Relaxed point defects in OCs2B3N3 (P321)

Each is one defect in a periodic cell, named by the atoms that it adds and removes. Nearby atoms may have rearranged, and its site needn't be the most stable one. Unless it was free, the lattice is the bulk crystal's, which may come from another functional.

One N vacancy (B21Cs14N20O7, net moment 1 μB), relaxed in r2SCAN:
62
Lattice="4.3244 0 -10.3689 2.1622 11.2352 0 0 -7.4901 20.7378" pbc="T T T"
Cs 4.748 2.418 -8.838
B 5.565 7.49 -5.279
N 4.874 8.754 -5.324
B 5.657 10.007 -5.328
N 2.721 -0.006 -5.213
B 5.552 4.996 -5.151
N 4.828 6.247 -5.189
B 3.489 1.219 -5.063
N 4.827 3.757 -5.058
B 3.379 6.254 -5.131
N 2.712 2.479 -5.028
B 3.385 3.756 -5.028
Cs 2.555 1.275 -1.466
Cs 4.705 5.024 -1.467
Cs 2.552 8.767 -1.479
O 0.38 0.007 -0.037
O 4.73 -0.009 -0.026
O 2.549 3.732 0.028
O 4.705 7.486 -0.026
Cs 4.735 2.442 1.434
Cs 2.543 -1.258 1.498
Cs 2.56 6.212 1.475
B 3.246 1.159 4.813
N 4.755 1.206 4.937
N 0.629 -1.223 4.965
B 5.52 2.456 5.014
B 1.25 -2.504 5.082
N 2.658 2.478 5.108
B 3.39 3.717 5.12
N 4.836 3.731 5.056
B 5.57 4.98 5.134
B 3.401 6.23 5.142
N 2.681 7.476 5.081
B 1.584 -0.001 5.175
N 2.673 4.98 5.173
N 4.848 6.235 5.163
B 3.4 -3.734 5.251
N 2.671 -2.488 5.268
B 1.236 2.499 5.292
N 4.756 -1.201 5.426
N 0.621 1.214 5.393
B 3.252 -1.163 5.555
Cs 2.569 1.255 8.833
Cs 0.414 -2.43 8.867
Cs 4.721 5.071 8.899
Cs 4.686 -2.467 8.959
O 2.561 3.791 10.334
O 2.538 -3.737 10.432
O 4.726 -0.001 10.409
Cs 4.708 2.485 11.806
Cs 2.538 6.231 11.837
Cs 2.531 -1.256 11.866
B 3.412 1.25 15.442
N 2.667 2.485 15.419
B 1.185 0.005 15.546
N 2.658 0.011 15.53
B 3.424 3.731 15.499
N 2.695 4.984 15.559
B 1.261 -5.001 15.664
N 0.519 -3.746 15.711
B 1.184 -2.458 15.742
N 2.644 -2.477 15.704
